Relaxed structures from a DFT study of Co substituting for Si at the (112)[1-10] symmetric tilt grain boundary in C11b MoSi2

They can include metastable forms and reference structures, such as a clean host or a free molecule. Learned potentials proposed many of the starting structures, and made any amorphous part.

A slab (CoMo56Si111, net moment 1.9 μB), relaxed in r2SCAN with the first 20 atoms held:
168
Lattice="9.056 0 0 4.528 9.0347 0 0 0 40.27" pbc="T T F"
Si 5.659 2.78 17.809
Si 10.187 2.78 17.809
Si 5.659 7.297 17.809
Si 10.187 7.297 17.809
Si 3.395 4.061 18.023
Si 7.923 4.061 18.023
Si 7.923 8.578 18.023
Si 12.451 8.578 18.023
Mo 1.131 0.563 19.155
Mo 5.659 0.563 19.155
Mo 5.659 5.081 19.155
Mo 10.187 5.081 19.155
Si 3.395 4.065 20.284
Si 7.923 4.065 20.284
Si 7.923 8.582 20.284
Si 12.451 8.582 20.284
Si 5.659 2.782 20.499
Si 10.187 2.782 20.499
Si 5.659 7.3 20.499
Si 10.187 7.3 20.499
Si 3.394 2.139 6.498
Si 7.923 2.139 6.498
Si 3.395 6.656 6.498
Si 7.923 6.656 6.498
Mo 5.659 2.809 7.292
Mo 10.187 2.809 7.292
Mo 5.659 7.326 7.292
Mo 10.187 7.326 7.292
Si 3.395 3.993 7.931
Si 7.923 3.993 7.931
Si 7.923 8.511 7.931
Si 12.451 8.511 7.931
Si 1.131 0.597 8.425
Si 5.659 0.597 8.425
Si 5.659 5.115 8.425
Si 10.187 5.115 8.425
Mo 3.395 1.732 9.191
Mo 7.923 1.732 9.191
Mo 3.395 6.249 9.191
Mo 7.923 6.249 9.191
Si 5.659 2.846 9.805
Si 10.187 2.846 9.805
Si 5.659 7.363 9.805
Si 10.187 7.363 9.805
Si 3.395 3.993 10.47
Si 7.923 3.993 10.47
Si 7.923 8.511 10.47
Si 12.451 8.511 10.47
Mo 1.131 0.601 11.131
Mo 5.659 0.601 11.131
Mo 5.659 5.118 11.131
Mo 10.187 5.118 11.131
Si 3.395 1.725 11.763
Si 7.923 1.725 11.763
Si 3.395 6.242 11.763
Si 7.923 6.242 11.763
Si 5.659 2.868 12.448
Si 10.187 2.868 12.448
Si 5.659 7.385 12.448
Si 10.187 7.385 12.448
Mo 3.395 3.997 13.073
Mo 7.923 3.997 13.073
Mo 7.923 8.514 13.073
Mo 12.451 8.514 13.073
Si 1.131 0.598 13.729
Si 5.659 0.598 13.729
Si 5.659 5.115 13.729
Si 10.187 5.115 13.729
Si 3.395 1.743 14.412
Si 7.923 1.743 14.412
Si 3.395 6.26 14.412
Si 7.923 6.26 14.412
Mo 5.659 2.866 15.064
Mo 10.187 2.866 15.064
Mo 5.659 7.384 15.064
Mo 10.187 7.384 15.064
Si 3.395 4.001 15.598
Si 7.923 4.001 15.598
Si 7.923 8.519 15.598
Si 12.451 8.519 15.598
Si 1.131 0.605 16.402
Si 5.659 0.605 16.402
Si 5.659 5.122 16.402
Si 10.187 5.122 16.402
Mo 3.395 1.738 16.955
Mo 7.923 1.738 16.955
Mo 3.395 6.256 16.955
Mo 7.923 6.256 16.955
Mo 3.395 1.741 21.354
Mo 7.923 1.741 21.354
Mo 3.395 6.259 21.354
Mo 7.923 6.259 21.354
Si 1.131 0.606 21.905
Si 5.659 0.607 21.903
Si 5.659 5.125 21.904
Si 10.187 5.124 21.902
Si 3.395 4.004 22.709
Si 7.923 4.004 22.709
Si 7.922 8.521 22.71
Si 12.451 8.521 22.71
Mo 5.659 2.868 23.244
Mo 10.187 2.868 23.244
Mo 5.659 7.386 23.247
Mo 10.187 7.386 23.245
Si 3.395 1.747 23.895
Si 7.923 1.747 23.895
Si 3.395 6.265 23.897
Si 7.922 6.265 23.897
Si 1.131 0.601 24.581
Si 5.659 0.6 24.574
Si 5.659 5.118 24.574
Si 10.187 5.118 24.569
Mo 3.396 4.001 25.237
Mo 7.921 4.001 25.237
Mo 7.922 8.518 25.239
Mo 12.451 8.518 25.239
Si 5.659 2.878 25.862
Si 10.186 2.877 25.859
Si 5.659 7.396 25.865
Si 10.187 7.394 25.86
Si 3.394 1.725 26.538
Si 7.923 1.725 26.538
Si 3.397 6.25 26.548
Si 7.92 6.25 26.548
Mo 1.131 0.61 27.183
Mo 5.659 0.607 27.176
Mo 5.659 5.127 27.18
Mo 10.186 5.128 27.164
Si 3.396 4.001 27.833
Si 7.921 4.001 27.833
Si 7.917 8.518 27.848
Si 12.456 8.518 27.848
Si 10.186 2.847 28.484
Si 5.658 2.851 28.505
Si 5.658 7.385 28.52
Si 10.187 7.37 28.502
Mo 3.402 1.726 29.135
Mo 7.915 1.726 29.135
Mo 3.399 6.249 29.14
Mo 7.918 6.249 29.139
Si 5.659 0.593 29.796
Si 5.659 5.13 29.808
Si 10.187 5.123 29.766
Si 1.131 0.629 29.899
Si 3.402 3.977 30.452
Si 7.915 3.977 30.452
Si 7.91 8.474 30.485
Si 12.463 8.474 30.485
Mo 10.187 2.925 31.013
Mo 5.658 2.845 31.079
Mo 5.659 7.361 31.097
Mo 10.187 7.359 31.078
Si 3.319 1.645 31.773
Si 7.998 1.645 31.773
Si 3.393 6.226 31.881
Si 7.924 6.226 31.88
Si 5.659 0.603 32.344
Si 10.186 5.106 32.315
Si 5.658 5.105 32.357
Co 1.132 1.11 32.85
Mo 3.38 3.882 32.953
Mo 7.936 3.883 32.952
Mo 7.955 8.454 32.979
Mo 12.419 8.455 32.98
Si 5.658 3.221 33.741
Si 10.187 7.735 33.74
Si 5.659 7.977 33.656
Si 10.186 3.272 33.819

A slab (CoMo56Si111, net moment 1.9 μB), relaxed in r2SCAN with the first 20 atoms held:
168
Lattice="9.056 0 0 4.528 9.0347 0 0 0 40.27" pbc="T T F"
Si 5.659 2.78 17.809
Si 10.187 2.78 17.809
Si 5.659 7.297 17.809
Si 10.187 7.297 17.809
Si 3.395 4.061 18.023
Si 7.923 4.061 18.023
Si 7.923 8.578 18.023
Si 12.451 8.578 18.023
Mo 1.131 0.563 19.155
Mo 5.659 0.563 19.155
Mo 5.659 5.081 19.155
Mo 10.187 5.081 19.155
Si 3.395 4.065 20.284
Si 7.923 4.065 20.284
Si 7.923 8.582 20.284
Si 12.451 8.582 20.284
Si 5.659 2.782 20.499
Si 10.187 2.782 20.499
Si 5.659 7.3 20.499
Si 10.187 7.3 20.499
Si 3.394 2.139 6.498
Si 7.922 2.139 6.498
Si 3.394 6.656 6.498
Si 7.922 6.656 6.498
Mo 5.659 2.809 7.292
Mo 10.186 2.809 7.292
Mo 5.659 7.326 7.292
Mo 10.187 7.326 7.292
Si 3.395 3.993 7.931
Si 7.923 3.993 7.931
Si 7.923 8.511 7.931
Si 12.451 8.511 7.931
Si 1.131 0.597 8.425
Si 5.659 0.597 8.425
Si 5.659 5.114 8.425
Si 10.187 5.114 8.425
Mo 3.395 1.732 9.191
Mo 7.923 1.732 9.191
Mo 3.395 6.249 9.191
Mo 7.923 6.249 9.191
Si 5.659 2.846 9.805
Si 10.187 2.846 9.805
Si 5.659 7.363 9.805
Si 10.187 7.363 9.805
Si 3.395 3.993 10.47
Si 7.923 3.993 10.47
Si 7.923 8.511 10.47
Si 12.451 8.511 10.47
Mo 1.131 0.601 11.131
Mo 5.659 0.601 11.131
Mo 5.659 5.118 11.131
Mo 10.187 5.118 11.131
Si 3.395 1.725 11.763
Si 7.923 1.725 11.763
Si 3.395 6.242 11.763
Si 7.923 6.242 11.763
Si 5.659 2.868 12.448
Si 10.186 2.868 12.448
Si 5.659 7.385 12.448
Si 10.187 7.385 12.448
Mo 3.395 3.997 13.073
Mo 7.923 3.997 13.073
Mo 7.923 8.514 13.073
Mo 12.451 8.514 13.073
Si 1.131 0.598 13.729
Si 5.659 0.598 13.729
Si 5.659 5.115 13.729
Si 10.187 5.115 13.729
Si 3.395 1.743 14.412
Si 7.923 1.743 14.412
Si 3.395 6.26 14.412
Si 7.923 6.26 14.412
Mo 5.659 2.866 15.064
Mo 10.187 2.866 15.064
Mo 5.659 7.384 15.064
Mo 10.187 7.384 15.064
Si 3.395 4.001 15.598
Si 7.923 4.001 15.598
Si 7.923 8.518 15.598
Si 12.451 8.518 15.598
Si 1.131 0.605 16.402
Si 5.659 0.605 16.402
Si 5.659 5.122 16.402
Si 10.187 5.122 16.402
Mo 3.395 1.738 16.955
Mo 7.923 1.738 16.955
Mo 3.395 6.256 16.955
Mo 7.923 6.256 16.955
Mo 3.395 1.741 21.354
Mo 7.923 1.741 21.353
Mo 3.395 6.259 21.354
Mo 7.923 6.259 21.354
Si 1.131 0.607 21.904
Si 5.659 0.607 21.904
Si 5.659 5.124 21.903
Si 10.187 5.124 21.903
Si 3.395 4.004 22.71
Si 7.923 4.003 22.709
Si 7.923 8.521 22.71
Si 12.451 8.521 22.709
Mo 5.659 2.868 23.243
Mo 10.186 2.868 23.243
Mo 5.659 7.386 23.244
Mo 10.186 7.386 23.244
Si 3.395 1.748 23.898
Si 7.923 1.747 23.896
Si 3.395 6.265 23.897
Si 7.923 6.265 23.896
Si 1.131 0.601 24.575
Si 5.658 0.601 24.575
Si 5.658 5.117 24.573
Si 10.187 5.117 24.573
Mo 3.395 4.001 25.236
Mo 7.923 4 25.237
Mo 7.923 8.518 25.238
Mo 12.451 8.517 25.237
Si 5.657 2.877 25.861
Si 10.187 2.877 25.861
Si 5.659 7.395 25.861
Si 10.186 7.395 25.861
Si 7.922 1.729 26.545
Si 3.395 6.246 26.545
Si 7.922 6.247 26.538
Si 3.394 1.729 26.552
Mo 1.127 0.609 27.173
Mo 5.662 0.609 27.173
Mo 5.657 5.127 27.173
Mo 10.188 5.127 27.173
Si 3.395 4.002 27.846
Si 7.922 4.007 27.838
Si 7.922 8.519 27.85
Si 12.451 8.517 27.84
Si 5.653 2.854 28.503
Si 10.191 2.854 28.503
Si 5.661 7.375 28.499
Si 10.184 7.376 28.499
Mo 3.394 1.725 29.121
Mo 7.923 1.739 29.142
Mo 3.395 6.248 29.146
Mo 7.922 6.25 29.133
Si 1.144 0.614 29.802
Si 5.645 0.614 29.802
Si 5.655 5.12 29.788
Si 10.19 5.12 29.788
Si 3.394 3.908 30.483
Si 7.923 3.97 30.454
Si 12.451 8.499 30.464
Si 7.922 8.555 30.535
Mo 5.66 2.869 31.073
Mo 10.186 2.869 31.073
Mo 5.654 7.363 31.064
Mo 10.19 7.363 31.064
Si 7.922 1.721 31.817
Si 7.923 6.188 31.753
Si 3.394 6.274 31.851
Co 3.394 1.626 32.068
Si 1.229 0.597 32.328
Si 5.56 0.597 32.328
Si 5.656 5.141 32.353
Si 10.189 5.141 32.353
Mo 7.923 3.931 32.957
Mo 3.395 3.971 32.957
Mo 7.923 8.296 33.02
Mo 12.451 8.51 32.964
Si 5.643 3.259 33.732
Si 10.202 3.257 33.73
Si 5.606 7.74 33.747
Si 10.239 7.741 33.748

A slab (CoMo56Si111, net moment 2.3 μB), relaxed in r2SCAN with the first 20 atoms held:
168
Lattice="9.056 0 0 4.528 9.0347 0 0 0 40.27" pbc="T T F"
Si 5.659 2.78 17.809
Si 10.187 2.78 17.809
Si 5.659 7.297 17.809
Si 10.187 7.297 17.809
Si 3.395 4.061 18.023
Si 7.923 4.061 18.023
Si 7.923 8.578 18.023
Si 12.451 8.578 18.023
Mo 1.131 0.563 19.155
Mo 5.659 0.563 19.155
Mo 5.659 5.081 19.155
Mo 10.187 5.081 19.155
Si 3.395 4.065 20.284
Si 7.923 4.065 20.284
Si 7.923 8.582 20.284
Si 12.451 8.582 20.284
Si 5.659 2.782 20.499
Si 10.187 2.782 20.499
Si 5.659 7.3 20.499
Si 10.187 7.3 20.499
Si 3.394 2.139 6.498
Si 7.923 2.139 6.498
Si 3.395 6.656 6.498
Si 7.923 6.656 6.498
Mo 5.659 2.809 7.292
Mo 10.187 2.809 7.292
Mo 5.659 7.327 7.292
Mo 10.187 7.327 7.292
Si 3.395 3.993 7.931
Si 7.923 3.993 7.931
Si 7.923 8.511 7.931
Si 12.451 8.511 7.931
Si 1.131 0.597 8.425
Si 5.659 0.597 8.425
Si 5.659 5.115 8.425
Si 10.187 5.115 8.425
Mo 3.395 1.732 9.191
Mo 7.923 1.732 9.191
Mo 3.395 6.249 9.191
Mo 7.923 6.249 9.191
Si 5.659 2.846 9.805
Si 10.187 2.846 9.805
Si 5.659 7.363 9.805
Si 10.187 7.363 9.805
Si 3.395 3.994 10.47
Si 7.923 3.994 10.47
Si 7.923 8.511 10.47
Si 12.451 8.511 10.47
Mo 1.131 0.601 11.131
Mo 5.659 0.601 11.131
Mo 5.659 5.118 11.131
Mo 10.187 5.118 11.131
Si 3.395 1.725 11.763
Si 7.923 1.725 11.763
Si 3.395 6.242 11.763
Si 7.923 6.242 11.763
Si 5.659 2.868 12.448
Si 10.187 2.868 12.448
Si 5.659 7.385 12.448
Si 10.187 7.385 12.448
Mo 3.395 3.997 13.073
Mo 7.923 3.997 13.073
Mo 7.923 8.514 13.073
Mo 12.451 8.514 13.073
Si 1.131 0.598 13.729
Si 5.659 0.598 13.729
Si 5.659 5.115 13.729
Si 10.187 5.115 13.729
Si 3.395 1.743 14.412
Si 7.923 1.743 14.412
Si 3.395 6.26 14.412
Si 7.923 6.26 14.412
Mo 5.659 2.867 15.064
Mo 10.187 2.867 15.064
Mo 5.659 7.384 15.064
Mo 10.187 7.384 15.064
Si 3.395 4.001 15.598
Si 7.923 4.001 15.598
Si 7.923 8.519 15.598
Si 12.451 8.519 15.598
Si 1.131 0.605 16.402
Si 5.659 0.605 16.402
Si 5.659 5.122 16.402
Si 10.187 5.122 16.402
Mo 3.395 1.738 16.955
Mo 7.923 1.738 16.955
Mo 3.395 6.256 16.955
Mo 7.923 6.256 16.955
Mo 3.395 1.741 21.354
Mo 7.923 1.741 21.354
Mo 3.395 6.259 21.355
Mo 7.923 6.259 21.355
Si 1.131 0.607 21.903
Si 5.659 0.606 21.903
Si 5.659 5.124 21.903
Si 10.187 5.124 21.903
Si 3.395 4.004 22.71
Si 7.923 4.004 22.71
Si 7.923 8.521 22.709
Si 12.451 8.521 22.709
Mo 5.659 2.868 23.245
Mo 10.187 2.868 23.244
Mo 5.659 7.386 23.244
Mo 10.187 7.386 23.245
Si 3.395 1.748 23.897
Si 7.923 1.748 23.897
Si 3.395 6.265 23.897
Si 7.923 6.265 23.897
Si 1.131 0.601 24.573
Si 5.659 0.6 24.573
Si 5.659 5.117 24.573
Si 10.187 5.117 24.574
Mo 3.394 4.001 25.238
Mo 7.923 4.001 25.238
Mo 7.923 8.518 25.238
Mo 12.45 8.518 25.238
Si 5.659 2.877 25.86
Si 10.187 2.879 25.861
Si 5.659 7.395 25.856
Si 10.187 7.395 25.861
Si 3.395 1.731 26.546
Si 7.922 1.731 26.546
Si 3.394 6.247 26.547
Si 7.922 6.247 26.547
Mo 1.131 0.612 27.172
Mo 5.659 0.609 27.175
Mo 5.659 5.126 27.172
Mo 10.187 5.129 27.178
Si 3.395 4.005 27.842
Si 7.922 4.005 27.842
Si 7.923 8.523 27.84
Si 12.45 8.523 27.84
Si 5.658 2.854 28.502
Si 10.186 2.855 28.502
Si 5.658 7.369 28.476
Si 10.186 7.372 28.508
Mo 3.397 1.734 29.136
Mo 7.92 1.735 29.136
Mo 3.398 6.25 29.143
Mo 7.919 6.25 29.143
Si 1.131 0.618 29.811
Si 5.658 0.61 29.794
Si 5.659 5.124 29.797
Si 10.187 5.126 29.803
Si 3.398 3.979 30.475
Si 7.919 3.979 30.475
Si 7.925 8.5 30.465
Si 12.448 8.5 30.465
Mo 5.659 7.39 31.027
Mo 5.659 2.86 31.081
Mo 10.186 2.862 31.07
Mo 10.187 7.381 31.078
Si 3.361 1.725 31.842
Si 7.955 1.726 31.842
Si 3.386 6.256 31.86
Si 7.932 6.255 31.859
Si 5.658 0.601 32.335
Si 1.13 0.559 32.445
Si 5.658 5.104 32.39
Si 10.187 5.119 32.364
Mo 3.39 3.936 32.981
Mo 7.927 3.936 32.981
Mo 7.914 8.474 32.974
Mo 12.458 8.475 32.974
Co 5.658 7.256 33.482
Si 10.186 3.179 33.73
Si 5.659 3.198 33.765
Si 10.186 7.79 33.777
